Relaxed structures from a DFT study of CCH2CH2CH(O)CHC adsorbed on Ru(0001)

They can include metastable forms and reference structures, such as a clean host or a free molecule. Learned potentials proposed many of the starting structures, and made any amorphous part.

A slab (C6H6ORu64), relaxed in rev-vdW-DF2 with the first 32 atoms held:
77
Lattice="10.8425 0 0 -5.4212 9.3898 0 0 0 25" pbc="T T F"
Ru 0 1.565 6
Ru 2.711 1.565 6
Ru 5.421 1.565 6
Ru 8.132 1.565 6
Ru -1.355 3.912 6
Ru 1.355 3.912 6
Ru 4.066 3.912 6
Ru 6.777 3.912 6
Ru -2.711 6.26 6
Ru 0 6.26 6
Ru 2.711 6.26 6
Ru 5.421 6.26 6
Ru -4.066 8.607 6
Ru -1.355 8.607 6
Ru 1.355 8.607 6
Ru 4.066 8.607 6
Ru 1.355 0.783 8.138
Ru 4.066 0.783 8.138
Ru 6.777 0.783 8.138
Ru 9.487 0.783 8.138
Ru 0 3.13 8.138
Ru 2.711 3.13 8.138
Ru 5.421 3.13 8.138
Ru 8.132 3.13 8.138
Ru -1.355 5.477 8.138
Ru 1.355 5.477 8.138
Ru 4.066 5.477 8.138
Ru 6.777 5.477 8.138
Ru -2.711 7.825 8.138
Ru 0 7.825 8.138
Ru 2.711 7.825 8.138
Ru 5.421 7.825 8.138
Ru 2.723 1.541 10.239
Ru 1.336 3.93 10.248
Ru 0.029 1.553 10.278
Ru 5.436 1.551 10.272
Ru 8.133 1.57 10.273
Ru -1.352 3.915 10.268
Ru 4.082 3.91 10.255
Ru 6.785 3.9 10.276
Ru -2.704 6.248 10.278
Ru 0.005 6.252 10.267
Ru 2.726 6.257 10.275
Ru 5.415 6.259 10.276
Ru -4.058 8.61 10.272
Ru -1.354 8.605 10.26
Ru 1.357 8.605 10.272
Ru 4.075 8.604 10.269
Ru 9.5 0.788 12.333
Ru -0.037 3.144 12.319
Ru 8.175 3.147 12.331
Ru 2.653 3.187 12.299
Ru -1.34 5.481 12.33
Ru 1.345 5.506 12.322
Ru 6.808 5.502 12.317
Ru -2.697 7.803 12.328
Ru -0.011 7.8 12.329
Ru 2.713 7.841 12.331
Ru 5.437 7.859 12.34
Ru 6.846 0.74 12.404
Ru 1.337 0.763 12.446
Ru 4.074 5.424 12.389
Ru 4.072 0.767 12.455
Ru 5.447 3.197 12.464
C 5.519 1.543 13.661
C 2.731 1.634 13.671
O 4.738 4.293 14.082
C 2.731 2.818 14.467
H 1.798 3.049 14.998
C 3.94 3.568 15.054
C 5.488 1.48 15.162
H 4.895 0.59 15.434
H 6.512 1.293 15.53
H 3.528 4.356 15.709
C 4.915 2.726 15.878
H 5.735 3.4 16.172
H 4.412 2.405 16.804

A slab (C6H6ORu64), relaxed in rev-vdW-DF2 with the first 32 atoms held:
77
Lattice="10.8425 0 0 -5.4212 9.3898 0 0 0 25" pbc="T T F"
Ru 0 1.565 6
Ru 2.711 1.565 6
Ru 5.421 1.565 6
Ru 8.132 1.565 6
Ru -1.355 3.912 6
Ru 1.355 3.912 6
Ru 4.066 3.912 6
Ru 6.777 3.912 6
Ru -2.711 6.26 6
Ru 0 6.26 6
Ru 2.711 6.26 6
Ru 5.421 6.26 6
Ru -4.066 8.607 6
Ru -1.355 8.607 6
Ru 1.355 8.607 6
Ru 4.066 8.607 6
Ru 1.355 0.783 8.138
Ru 4.066 0.783 8.138
Ru 6.777 0.783 8.138
Ru 9.487 0.783 8.138
Ru 0 3.13 8.138
Ru 2.711 3.13 8.138
Ru 5.421 3.13 8.138
Ru 8.132 3.13 8.138
Ru -1.355 5.477 8.138
Ru 1.355 5.477 8.138
Ru 4.066 5.477 8.138
Ru 6.777 5.477 8.138
Ru -2.711 7.825 8.138
Ru 0 7.825 8.138
Ru 2.711 7.825 8.138
Ru 5.421 7.825 8.138
Ru -0.009 6.253 10.238
Ru 2.738 6.26 10.247
Ru 0.01 1.558 10.27
Ru 2.716 1.555 10.268
Ru 5.43 1.561 10.266
Ru 8.14 1.564 10.267
Ru -1.361 3.912 10.253
Ru 1.365 3.914 10.291
Ru 4.067 3.91 10.277
Ru 6.783 3.906 10.263
Ru -2.699 6.244 10.284
Ru 5.413 6.265 10.279
Ru -4.046 8.608 10.275
Ru -1.356 8.606 10.273
Ru 1.365 8.591 10.284
Ru 4.068 8.59 10.274
Ru 9.487 0.729 12.327
Ru 1.36 0.774 12.329
Ru 4.079 0.796 12.324
Ru 6.802 0.791 12.338
Ru 2.73 3.083 12.335
Ru 5.424 3.136 12.343
Ru 6.743 5.498 12.328
Ru -2.723 7.824 12.334
Ru 5.465 7.848 12.331
Ru -0.028 7.859 12.323
Ru 0.065 3.101 12.387
Ru 8.051 3.063 12.408
Ru 4.133 5.431 12.399
Ru 1.319 5.484 12.369
Ru 2.726 7.893 12.411
Ru -1.336 5.538 12.469
C -1.458 3.853 13.608
C 2.75 6.237 13.599
O 0.08 5.906 13.998
C -0.426 3.658 14.557
H 2.174 3.949 14.935
C 0.235 4.927 15.055
C 2.544 6.079 15.088
H -0.442 2.793 15.231
C 1.723 4.82 15.449
H 2.047 6.983 15.487
H 3.532 6.015 15.576
H -0.343 5.325 15.915
H 1.793 4.635 16.533

A slab (C6H6ORu64), relaxed in rev-vdW-DF2 with the first 32 atoms held:
77
Lattice="10.8425 0 0 -5.4212 9.3898 0 0 0 25" pbc="T T F"
Ru 0 1.565 6
Ru 2.711 1.565 6
Ru 5.421 1.565 6
Ru 8.132 1.565 6
Ru -1.355 3.912 6
Ru 1.355 3.912 6
Ru 4.066 3.912 6
Ru 6.777 3.912 6
Ru -2.711 6.26 6
Ru 0 6.26 6
Ru 2.711 6.26 6
Ru 5.421 6.26 6
Ru -4.066 8.607 6
Ru -1.355 8.607 6
Ru 1.355 8.607 6
Ru 4.066 8.607 6
Ru 1.355 0.783 8.138
Ru 4.066 0.783 8.138
Ru 6.777 0.783 8.138
Ru 9.487 0.783 8.138
Ru 0 3.13 8.138
Ru 2.711 3.13 8.138
Ru 5.421 3.13 8.138
Ru 8.132 3.13 8.138
Ru -1.355 5.477 8.138
Ru 1.355 5.477 8.138
Ru 4.066 5.477 8.138
Ru 6.777 5.477 8.138
Ru -2.711 7.825 8.138
Ru 0 7.825 8.138
Ru 2.711 7.825 8.138
Ru 5.421 7.825 8.138
Ru 6.774 3.916 10.242
Ru 0.013 1.558 10.256
Ru 2.73 1.565 10.273
Ru 5.421 1.566 10.271
Ru 8.127 1.551 10.275
Ru -1.335 3.917 10.253
Ru 1.366 3.906 10.26
Ru 4.076 3.906 10.269
Ru -2.722 6.247 10.28
Ru 0.014 6.264 10.27
Ru 2.716 6.268 10.276
Ru 5.432 6.257 10.3
Ru -4.072 8.595 10.288
Ru -1.352 8.598 10.269
Ru 1.365 8.599 10.267
Ru 4.077 8.6 10.264
Ru 1.399 0.799 12.329
Ru 4.045 0.78 12.327
Ru 0.023 3.128 12.318
Ru 2.719 3.136 12.332
Ru 8.21 3.107 12.327
Ru -1.319 5.493 12.321
Ru 1.366 5.474 12.329
Ru 4.034 5.457 12.334
Ru -2.752 7.794 12.345
Ru 0.003 7.798 12.327
Ru 6.75 0.78 12.361
Ru 9.52 0.86 12.369
Ru 5.351 3.088 12.404
Ru 2.636 7.779 12.396
Ru 6.785 5.507 12.458
Ru 5.464 7.797 12.451
C 6.758 3.814 13.636
C 4.002 8.667 13.598
O 6.751 0.873 14.316
C 7.696 3.152 14.485
H 9.733 1.689 14.811
C 7.55 1.738 15.072
H 8.369 3.787 15.08
C 3.733 8.993 15.056
C 8.965 1.114 15.369
H 2.853 8.424 15.404
H 4.599 8.631 15.639
H 7.029 1.845 16.05
H 9.188 1.267 16.438

A slab (C6H6ORu64), relaxed in rev-vdW-DF2 with the first 32 atoms held:
77
Lattice="10.8425 0 0 -5.4212 9.3898 0 0 0 25" pbc="T T F"
Ru 0 1.565 6
Ru 2.711 1.565 6
Ru 5.421 1.565 6
Ru 8.132 1.565 6
Ru -1.355 3.912 6
Ru 1.355 3.912 6
Ru 4.066 3.912 6
Ru 6.777 3.912 6
Ru -2.711 6.26 6
Ru 0 6.26 6
Ru 2.711 6.26 6
Ru 5.421 6.26 6
Ru -4.066 8.607 6
Ru -1.355 8.607 6
Ru 1.355 8.607 6
Ru 4.066 8.607 6
Ru 1.355 0.783 8.138
Ru 4.066 0.783 8.138
Ru 6.777 0.783 8.138
Ru 9.487 0.783 8.138
Ru 0 3.13 8.138
Ru 2.711 3.13 8.138
Ru 5.421 3.13 8.138
Ru 8.132 3.13 8.138
Ru -1.355 5.477 8.138
Ru 1.355 5.477 8.138
Ru 4.066 5.477 8.138
Ru 6.777 5.477 8.138
Ru -2.711 7.825 8.138
Ru 0 7.825 8.138
Ru 2.711 7.825 8.138
Ru 5.421 7.825 8.138
Ru 4.072 8.603 10.247
Ru 0.002 1.571 10.271
Ru 2.716 1.565 10.264
Ru 5.435 1.568 10.266
Ru 8.145 1.571 10.275
Ru -1.344 3.901 10.266
Ru 1.361 3.902 10.267
Ru 4.078 3.91 10.264
Ru 6.779 3.907 10.269
Ru -2.709 6.266 10.265
Ru 0.003 6.255 10.261
Ru 2.711 6.264 10.277
Ru 5.425 6.257 10.278
Ru -4.064 8.596 10.271
Ru -1.353 8.611 10.269
Ru 1.364 8.598 10.272
Ru 4.094 0.808 12.324
Ru 6.755 0.799 12.317
Ru 2.741 3.135 12.326
Ru 5.427 3.133 12.327
Ru 8.115 3.136 12.327
Ru 4.06 5.425 12.324
Ru 6.775 5.441 12.32
Ru -1.351 5.478 12.326
Ru 1.339 5.467 12.328
Ru 0.003 7.812 12.325
Ru 9.447 0.817 12.449
Ru 0.015 3.201 12.412
Ru -2.635 7.796 12.406
Ru 2.68 7.802 12.356
Ru 1.393 0.802 12.45
Ru 5.416 7.735 12.46
C 0.012 1.664 13.677
C -3.922 8.635 13.696
O 3.962 8.65 13.834
C 6.083 7.964 14.613
H 6.457 7.082 15.145
C 4.742 8.516 15.077
C 0.045 1.617 15.179
H 1.102 1.561 15.49
H -0.351 2.568 15.58
H 4.221 7.743 15.664
C 10.096 0.456 15.813
H 9.025 0.719 15.872
H 10.446 0.303 16.848

A slab (C6H6ORu64), relaxed in rev-vdW-DF2 with the first 32 atoms held:
77
Lattice="10.8425 0 0 -5.4212 9.3898 0 0 0 25" pbc="T T F"
Ru 0 1.565 6
Ru 2.711 1.565 6
Ru 5.421 1.565 6
Ru 8.132 1.565 6
Ru -1.355 3.912 6
Ru 1.355 3.912 6
Ru 4.066 3.912 6
Ru 6.777 3.912 6
Ru -2.711 6.26 6
Ru 0 6.26 6
Ru 2.711 6.26 6
Ru 5.421 6.26 6
Ru -4.066 8.607 6
Ru -1.355 8.607 6
Ru 1.355 8.607 6
Ru 4.066 8.607 6
Ru 1.355 0.783 8.138
Ru 4.066 0.783 8.138
Ru 6.777 0.783 8.138
Ru 9.487 0.783 8.138
Ru 0 3.13 8.138
Ru 2.711 3.13 8.138
Ru 5.421 3.13 8.138
Ru 8.132 3.13 8.138
Ru -1.355 5.477 8.138
Ru 1.355 5.477 8.138
Ru 4.066 5.477 8.138
Ru 6.777 5.477 8.138
Ru -2.711 7.825 8.138
Ru 0 7.825 8.138
Ru 2.711 7.825 8.138
Ru 5.421 7.825 8.138
Ru 1.35 3.88 10.245
Ru -0.007 6.262 10.247
Ru 2.741 6.271 10.228
Ru -0.003 1.565 10.272
Ru 2.721 1.553 10.271
Ru 5.428 1.564 10.272
Ru 8.139 1.57 10.281
Ru -1.356 3.906 10.262
Ru 4.072 3.926 10.279
Ru 6.79 3.909 10.276
Ru -2.702 6.244 10.28
Ru 5.409 6.266 10.283
Ru -4.051 8.606 10.278
Ru -1.348 8.61 10.266
Ru 1.361 8.611 10.29
Ru 4.072 8.588 10.269
Ru 9.482 0.727 12.337
Ru 1.339 0.806 12.331
Ru 4.073 0.799 12.329
Ru 6.8 0.803 12.344
Ru 2.7 3.072 12.324
Ru 5.425 3.153 12.344
Ru 1.357 5.42 12.262
Ru 6.724 5.498 12.337
Ru -2.737 7.829 12.318
Ru 5.464 7.848 12.335
Ru 0.049 3.087 12.409
Ru 8.081 3.105 12.42
Ru 4.108 5.457 12.432
Ru -1.31 5.567 12.441
Ru -0.018 7.8 12.369
Ru 2.695 7.898 12.416
C -1.337 3.92 13.624
C 2.637 6.304 13.615
O -0.57 6.712 14.102
C 1.666 5.598 14.395
H 2.044 4.7 14.901
C 0.366 6.117 15.026
C -1.445 4.156 15.107
H -2.412 4.663 15.274
H -1.519 3.181 15.621
H 0.616 6.932 15.734
C -0.328 4.976 15.815
H 0.458 4.287 16.16
H -0.787 5.404 16.718
